Relaxed surfaces of YLaN2 (Pna21)

Miller indices refer to the conventional cell with roughly a = 7.0 Å, b = 8.1 Å, c = 5.5 Å. A slab's termination, or an adsorbate's site, needn't be the most stable one. Unless it was free, the lattice is the bulk crystal's, which may come from another functional.

A (110) slab (8 La, 16 N and 8 Y atoms), relaxed in r2SCAN with the first 12 atoms held:
32
Lattice="5.3981 0 0 0 10.811 0 0 0 25.3951" pbc="T T F"
N 4.994 2.729 10.949
Y 2.684 2.67 10.966
N 2.295 8.793 11.714
Y 5.384 8.767 11.769
N 5.144 6.49 12.121
La 2.643 6.45 12.23
La 5.342 1.869 13.188
N 2.445 1.983 13.165
N 5.144 10.203 13.577
La 2.643 10.317 13.554
La 5.342 5.736 14.512
N 2.445 5.696 14.621
La 5.322 8.054 7.851
N 2.351 7.928 8.094
La 2.607 5.679 8.205
N 5.082 5.887 8.396
La 5.372 1.16 9.174
N 2.264 1.039 9.47
N 5.043 9.644 9.641
Y 2.641 9.603 9.651
N 2.314 4.886 10.407
Y 5.37 4.966 10.446
Y 2.677 3.385 14.991
N 4.999 3.358 15.042
N 2.326 9.422 15.837
Y 5.347 9.497 15.767
Y 2.712 7.25 16.232
N 4.891 7.32 16.16
N 2.241 2.389 16.975
Y 5.379 2.486 17.031
N 4.995 0.37 17.248
La 2.642 0.245 17.587

A (010) slab (8 La, 16 N and 8 Y atoms), relaxed in r2SCAN:
32
Lattice="5.3981 0 0 0 7.0515 0 0 0 30.0901" pbc="T T F"
La 2.643 2.884 7.847
Y 5.396 0.55 7.969
N 2.254 0.641 7.97
N 5.029 2.678 8.161
N 5.18 6.373 9.823
N 2.326 3.993 9.923
Y 5.379 4.028 9.925
La 2.642 6.43 9.943
N 5.011 3.031 11.938
La 5.35 0.645 11.967
Y 2.694 2.996 11.959
N 2.456 0.696 12.078
N 2.451 4.219 13.91
La 5.352 4.162 14.04
Y 2.695 6.523 14.02
N 5.006 6.553 14.07
N 2.307 0.499 16.02
Y 5.394 0.528 16.071
La 2.653 2.89 16.05
N 5.15 2.832 16.18
N 5.155 6.355 18.012
Y 5.393 4.056 18.131
La 2.651 6.406 18.123
N 2.312 4.02 18.152
La 5.341 0.621 20.147
Y 2.68 3.024 20.165
N 5.025 3.058 20.167
N 2.481 0.679 20.268
N 2.33 4.374 21.929
N 4.953 6.411 22.12
Y 2.697 6.502 22.121
La 5.342 4.168 22.244

A (100) slab (8 La, 16 N and 8 Y atoms), relaxed in r2SCAN:
32
Lattice="5.3981 0 0 0 8.1948 0 0 0 27.5948" pbc="T T F"
La 2.695 5.138 7.814
Y 2.739 1.012 8.092
N 4.894 0.967 8.142
N 4.905 5.196 8.07
N 2.339 7.188 8.985
N 2.534 3.033 9.123
La 5.331 3.091 9.137
Y 5.353 7.161 9.073
N 5.159 7.08 11.392
La 2.66 7.153 11.418
Y 2.711 3.088 11.491
N 5 3.138 11.555
N 2.314 5.059 12.549
La 5.356 1.021 12.649
Y 0 5.12 12.589
N 2.475 1.115 12.683
La 2.657 5.118 14.946
N 5.174 5.213 14.912
Y 2.699 1.023 15.006
N 5.013 0.962 15.046
N 2.301 7.235 16.04
Y 0.012 7.186 16.103
N 2.46 2.982 16.203
La 5.359 3.056 16.177
Y 2.654 3.064 18.522
N 5.233 7.13 18.472
La 2.632 7.188 18.458
N 5.038 3.09 18.609
N 2.206 1.099 19.525
Y 0.039 5.109 19.503
N 2.195 5.064 19.453
La 5.394 1.04 19.781

A (001) slab (8 La, 16 N and 8 Y atoms), relaxed in r2SCAN with the first 16 atoms held:
32
Lattice="7.0515 0 0 0 8.1948 0 0 0 24.1268" pbc="T T F"
N 0.505 0.97 10.519
N 4.03 3.128 10.519
N 0.689 5.214 10.67
N 4.215 7.078 10.67
La 2.894 1.015 10.867
La 6.42 3.082 10.867
Y 2.996 5.123 10.909
Y 6.522 7.169 10.909
N 3.021 5.067 13.218
N 6.547 7.225 13.218
N 2.837 1.116 13.369
N 6.363 2.981 13.369
Y 0.53 1.026 13.608
Y 4.055 3.071 13.608
La 0.632 5.113 13.566
La 4.158 7.18 13.566
La 0.628 5.121 8.195
La 4.154 7.171 8.195
Y 0.544 1.026 8.3
Y 4.07 3.071 8.3
N 2.864 1.085 8.36
N 6.39 3.012 8.36
N 3.004 5.091 8.387
N 6.529 7.201 8.387
N 0.513 0.956 15.934
N 4.038 3.142 15.934
N 0.675 5.22 16.051
N 4.201 7.073 16.051
Y 2.975 5.14 16.194
Y 6.501 7.152 16.194
La 2.9 1.01 16.272
La 6.426 3.088 16.272

A (210) slab (16 La, 32 N and 16 Y atoms), relaxed in r2SCAN with the first 24 atoms held:
64
Lattice="5.3981 0 0 0 17.8421 0 0 0 27.9484" pbc="T T F"
Y 2.684 13.834 11.867
N 4.994 13.793 11.912
La 5.342 16.182 12.121
N 2.445 16.112 12.214
N 5.144 2.883 12.568
La 2.643 2.998 12.58
La 5.342 5.363 12.938
N 2.445 5.478 12.951
N 5.144 10.091 13.305
La 2.643 10.02 13.397
N 2.295 12.41 13.606
Y 5.384 12.368 13.651
Y 2.684 17.107 14.297
N 4.994 17.168 14.298
N 2.295 1.507 14.459
Y 5.384 1.568 14.459
Y 2.684 6.307 15.106
N 4.994 6.265 15.151
La 5.342 8.655 15.36
N 2.445 8.584 15.452
N 5.144 13.197 15.806
La 2.643 13.313 15.819
La 5.342 15.677 16.177
N 2.445 15.793 16.189
Y 2.713 14.376 7.965
N 4.92 14.484 8.012
Y 0.002 16.598 8.101
N 2.228 16.473 8.196
Y 2.686 3.639 8.716
N 4.938 3.701 8.797
La 5.324 5.951 8.849
N 2.332 5.741 9.118
La 2.668 10.425 9.269
N 4.936 10.459 9.5
La 5.318 12.837 9.709
N 2.521 12.887 9.682
N 5.167 17.664 10.067
La 2.636 17.604 10.189
N 2.3 2.194 10.345
Y 5.374 2.142 10.382
N 5.013 6.84 11.022
Y 2.667 6.796 11.066
N 2.322 9.091 11.162
Y 5.356 9.116 11.231
La 2.618 2.499 16.635
N 5.207 2.526 16.642
Y 5.371 4.907 16.915
N 2.311 4.95 16.913
Y 2.667 9.531 17.525
N 5.015 9.593 17.576
N 2.313 11.822 17.738
Y 5.366 11.881 17.686
Y 2.646 16.642 18.315
N 2.241 1.028 18.448
N 5.031 16.674 18.394
La 5.367 1.193 18.658
N 5.095 5.978 18.896
La 2.607 5.8 19.092
N 2.376 8.048 19.211
La 5.314 8.178 19.447
N 5.021 13.04 19.58
La 2.628 12.815 19.874
N 2.226 15.056 19.911
Y 5.39 15.135 19.984

A (120) slab (12 La, 24 N and 12 Y atoms), relaxed in r2SCAN:
48
Lattice="5.3981 0 0 0 16.3111 0 0 0 24.0842" pbc="T T F"
La 5.394 4.098 7.903
La 0.001 8.171 7.909
N 2.201 16.26 7.945
N 2.193 12.13 8.038
Y 0.041 12.184 7.963
Y 0.052 16.257 7.956
N 2.222 4.169 8.146
N 2.241 8.175 8.273
N 5.224 14.226 8.93
N 5.038 10.249 9.023
La 2.647 14.211 9.049
N 5.246 1.929 9.059
La 2.643 1.989 9.073
N 5.048 6.125 9.117
Y 2.662 10.222 9.132
Y 2.651 6.14 9.17
Y 0.015 1.977 11.417
Y 0.005 6.035 11.418
N 2.319 6.059 11.418
N 2.314 1.907 11.5
La 5.357 10.185 11.477
N 2.463 10.307 11.452
La 5.365 14.291 11.472
N 2.462 14.282 11.611
N 5.161 4.009 12.473
N 5.013 0.073 12.585
La 2.666 4 12.612
N 5.162 7.984 12.632
La 2.658 8.106 12.607
Y 2.714 0.003 12.667
N 5.018 12.232 12.666
Y 2.704 12.256 12.666
Y 5.35 12.151 14.914
N 2.547 0.051 15.026
La 5.346 4.08 15.036
Y 5.361 8.069 14.952
N 2.349 12.166 14.968
La 5.342 16.302 15.011
N 2.339 8.042 15.062
N 2.525 4.065 15.154
N 4.94 10.116 15.811
N 4.921 14.122 15.939
N 4.893 6.161 16.046
Y 2.751 2.034 16.128
N 4.9 2.031 16.139
Y 2.74 6.107 16.121
La 2.7 10.12 16.175
La 2.695 14.193 16.181

A (320) slab (24 La, 48 N and 24 Y atoms), relaxed in r2SCAN:
96
Lattice="5.3981 0 0 0 28.3423 0 0 0 26.1013" pbc="T T F"
La 2.648 0.379 7.899
La 5.339 17.194 7.902
La 2.624 21.777 7.859
Y 5.397 2.709 8.04
Y 0.013 9.99 8.018
La 5.318 24.18 7.979
N 5.03 0.582 8.112
N 2.256 2.618 8.052
Y 2.709 7.771 8.122
N 2.239 9.888 8.108
Y 2.698 14.88 8.089
N 5.084 21.937 8.094
N 4.942 7.868 8.193
N 4.95 14.957 8.171
N 2.335 17.013 8.208
N 2.396 24.016 8.204
N 5.171 3.878 9.935
La 2.639 3.99 9.947
N 5.18 11.253 9.855
N 2.315 13.643 9.883
Y 5.387 13.595 9.927
N 5.019 18.378 9.923
N 2.32 20.593 9.868
Y 5.381 20.664 9.938
La 5.337 6.446 10.032
N 2.469 6.584 10.01
La 2.645 11.209 9.989
Y 2.677 18.322 9.999
N 5.022 25.223 10.07
Y 2.687 25.271 10.075
N 2.518 27.641 10.066
La 5.335 27.671 10.09
N 5.178 21.789 11.949
N 2.316 2.793 12.012
Y 5.393 2.838 11.999
N 5.164 14.594 12.006
La 2.655 14.744 11.992
La 5.352 17.108 11.989
N 2.448 17.245 12.044
La 2.661 21.763 11.975
Y 0.002 24.08 12.014
N 2.316 24.153 12.014
Y 2.7 0.541 12.075
N 4.999 0.605 12.121
Y 2.694 7.646 12.077
N 5.008 7.6 12.133
La 5.352 10.001 12.05
N 2.453 9.946 12.174
N 5.152 4.09 13.927
N 2.309 6.435 13.968
Y 5.393 6.389 14.025
N 2.3 13.43 13.98
Y 0.001 13.495 14.026
La 2.653 4.034 14.051
Y 2.694 11.197 14.102
N 5.015 11.242 14.089
N 5.015 18.225 14.088
Y 2.701 18.298 14.087
La 5.36 20.615 14.126
N 5.147 25.133 14.057
La 2.653 25.27 14.113
La 5.354 27.634 14.109
N 2.465 27.783 14.095
N 2.478 20.589 14.153
La 2.636 14.706 16.012
N 5.217 14.736 16.036
Y 5.386 17.106 16.026
N 2.323 17.154 16.032
La 5.344 2.826 16.113
N 5.168 7.452 16.091
La 2.638 7.589 16.07
Y 5.376 24.056 16.102
Y 2.688 0.44 16.175
N 5.014 0.392 16.218
N 2.481 2.783 16.247
La 5.338 10.045 16.155
N 2.472 10.158 16.166
Y 2.682 21.714 16.163
N 5.019 21.785 16.234
N 2.32 23.999 16.178
N 2.243 6.168 17.908
N 5.095 18.361 17.897
N 5.034 25.364 17.894
N 2.251 27.421 17.931
N 4.938 4.148 17.993
Y 0.01 6.264 17.98
N 4.955 11.418 18.05
N 2.33 13.454 17.989
N 2.385 20.441 18.008
Y 5.398 27.497 18.012
Y 2.712 4.045 18.083
Y 2.698 11.326 18.062
La 2.619 18.198 18.122
La 5.347 13.656 18.203
La 5.323 20.601 18.242
La 2.64 25.184 18.199

A (110) slab (16 La, 32 N and 16 Y atoms), relaxed in r2SCAN:
64
Lattice="5.3981 0 0 0 21.6221 0 0 0 26.7424" pbc="T T F"
La 5.341 18.82 7.904
La 2.623 16.44 8.223
N 2.365 18.691 8.167
N 5.097 16.653 8.429
La 5.398 1.086 9.132
La 5.348 11.951 9.116
N 2.344 11.832 9.448
N 2.256 0.971 9.47
Y 2.707 9.714 9.738
Y 2.663 20.377 9.715
N 5.055 20.412 9.684
N 4.96 9.804 9.792
N 2.325 15.663 10.415
Y 0.031 4.924 10.465
N 2.213 4.857 10.54
Y 5.389 15.75 10.479
N 5.042 2.733 10.825
Y 2.665 2.672 10.917
N 5.028 13.497 10.882
Y 2.685 13.453 10.963
N 2.331 8.828 11.735
Y 5.392 8.779 11.765
Y 0.012 19.59 11.818
N 2.322 19.626 11.822
N 5.186 6.448 12.082
La 2.646 6.428 12.203
La 2.666 17.279 12.212
N 5.184 17.311 12.179
La 5.361 1.888 13.13
N 2.466 2.038 13.141
La 5.356 12.613 13.139
N 2.471 12.749 13.165
N 5.165 10.148 13.602
La 2.662 10.298 13.612
N 5.17 21.059 13.577
La 2.657 21.195 13.603
La 5.345 5.758 14.539
La 5.365 16.529 14.531
N 2.485 16.497 14.564
N 2.487 5.738 14.661
Y 2.711 14.218 14.924
N 5.021 14.182 14.92
Y 2.692 3.407 14.977
N 5.03 3.358 15.008
Y 5.364 9.514 15.825
Y 5.384 20.355 15.779
N 2.343 9.453 15.917
N 2.329 20.311 15.861
N 4.912 7.329 16.203
Y 2.73 7.262 16.278
Y 2.689 18.058 16.263
N 5.024 18.145 16.327
N 2.261 2.382 16.951
Y 0.008 2.472 17.004
Y 5.362 13.431 17.028
N 2.356 13.396 17.058
N 5.043 0.354 17.295
N 4.955 11.215 17.273
La 2.649 0.235 17.627
La 2.698 11.1 17.61
N 2.398 17.155 18.314
La 5.322 17.368 18.519
N 5.064 15.117 18.575
La 2.642 14.988 18.839

A (210) slab (32 La, 64 N and 32 Y atoms), relaxed in r2SCAN:
128
Lattice="5.3981 0 0 0 35.6842 0 0 0 28.7569" pbc="T T F"
Y 2.727 32.211 7.956
N 4.932 32.318 8.005
Y 0.017 34.435 8.074
N 2.241 34.311 8.174
Y 2.702 3.669 8.728
N 4.953 3.735 8.817
La 5.343 5.989 8.803
Y 2.7 21.362 8.823
N 4.933 21.442 8.898
La 5.331 23.686 8.891
N 2.337 5.776 9.09
N 2.33 23.465 9.188
La 2.634 10.59 9.324
La 2.678 28.225 9.251
N 4.946 28.27 9.502
N 5.086 10.72 9.577
N 2.53 30.684 9.647
La 5.325 12.965 9.725
La 5.332 30.643 9.681
N 2.408 12.778 9.931
N 5.178 35.515 10.029
La 2.684 17.477 10.132
La 2.648 35.457 10.164
N 2.317 2.213 10.349
Y 5.39 2.152 10.382
N 4.959 17.65 10.354
N 2.338 19.833 10.42
Y 5.359 19.872 10.506
N 5.023 6.939 10.945
Y 2.68 6.873 11.019
N 5.012 24.656 11.025
Y 2.674 24.604 11.087
N 2.319 26.901 11.144
N 2.328 9.152 11.162
Y 5.386 9.209 11.236
Y 5.365 26.929 11.238
Y 2.703 31.624 11.826
Y 2.692 13.807 11.931
N 5.029 13.763 11.919
N 5.005 31.602 11.892
La 5.353 33.984 12.045
N 2.461 33.907 12.148
N 2.526 16.183 12.157
La 5.338 16.209 12.183
N 5.168 2.901 12.564
La 2.658 3.053 12.575
La 2.653 20.813 12.648
N 5.166 20.724 12.654
La 5.357 5.402 12.826
N 2.452 5.539 12.905
La 5.349 23.187 12.946
N 2.459 23.302 12.987
N 5.16 27.905 13.34
La 2.665 10.059 13.394
N 5.182 10.084 13.364
La 2.652 27.868 13.371
N 2.313 30.249 13.593
Y 5.394 30.199 13.637
Y 0.007 12.36 13.695
N 2.322 12.438 13.706
Y 2.697 34.936 14.215
N 5.018 34.995 14.217
Y 2.706 17.126 14.333
Y 0.007 1.549 14.424
N 2.303 1.49 14.378
N 5.002 17.185 14.378
N 2.319 19.365 14.54
Y 5.396 19.424 14.542
N 5.021 6.237 15.051
Y 2.706 6.315 15.062
Y 2.695 24.16 15.119
N 5.012 24.111 15.164
N 2.483 8.591 15.393
La 5.364 8.616 15.363
N 2.461 26.455 15.417
La 5.351 26.491 15.386
N 5.158 31.058 15.769
La 2.65 31.172 15.811
N 5.151 13.136 15.852
La 2.658 13.273 15.931
La 5.352 33.546 16.109
N 2.467 33.635 16.103
La 5.357 15.622 16.182
N 2.469 15.774 16.193
La 2.639 2.466 16.574
N 5.225 2.493 16.6
N 5.16 20.452 16.609
La 2.654 20.376 16.712
N 2.33 4.912 16.838
Y 5.391 4.869 16.825
Y 0.004 22.736 16.931
N 2.306 22.757 16.865
Y 2.687 9.466 17.521
Y 2.666 27.43 17.519
N 5.027 9.523 17.595
N 5.018 27.458 17.613
Y 5.38 11.803 17.738
N 2.313 29.703 17.732
Y 5.373 29.755 17.67
N 2.324 11.736 17.812
Y 2.66 34.487 18.251
N 5.037 34.527 18.337
N 2.26 1.025 18.403
Y 2.691 16.523 18.375
N 5.016 16.462 18.407
La 5.383 1.199 18.625
La 5.347 18.902 18.593
N 2.479 18.845 18.728
N 5.107 5.897 18.826
La 2.626 5.711 19.032
La 2.633 23.716 19.076
N 5.229 23.675 19.11
N 2.387 7.955 19.18
N 2.247 26.09 19.255
La 5.333 8.085 19.433
La 5.377 26.135 19.506
N 5.029 30.894 19.569
N 5.036 12.899 19.667
N 2.254 14.94 19.94
La 2.632 30.673 19.866
N 2.234 32.917 19.859
Y 0 32.997 19.934
La 2.644 12.686 19.953
Y 0.003 15.006 20.029
N 4.94 20.049 20.583
Y 2.716 19.924 20.683
N 2.233 22.041 20.752
Y 0.028 22.149 20.8
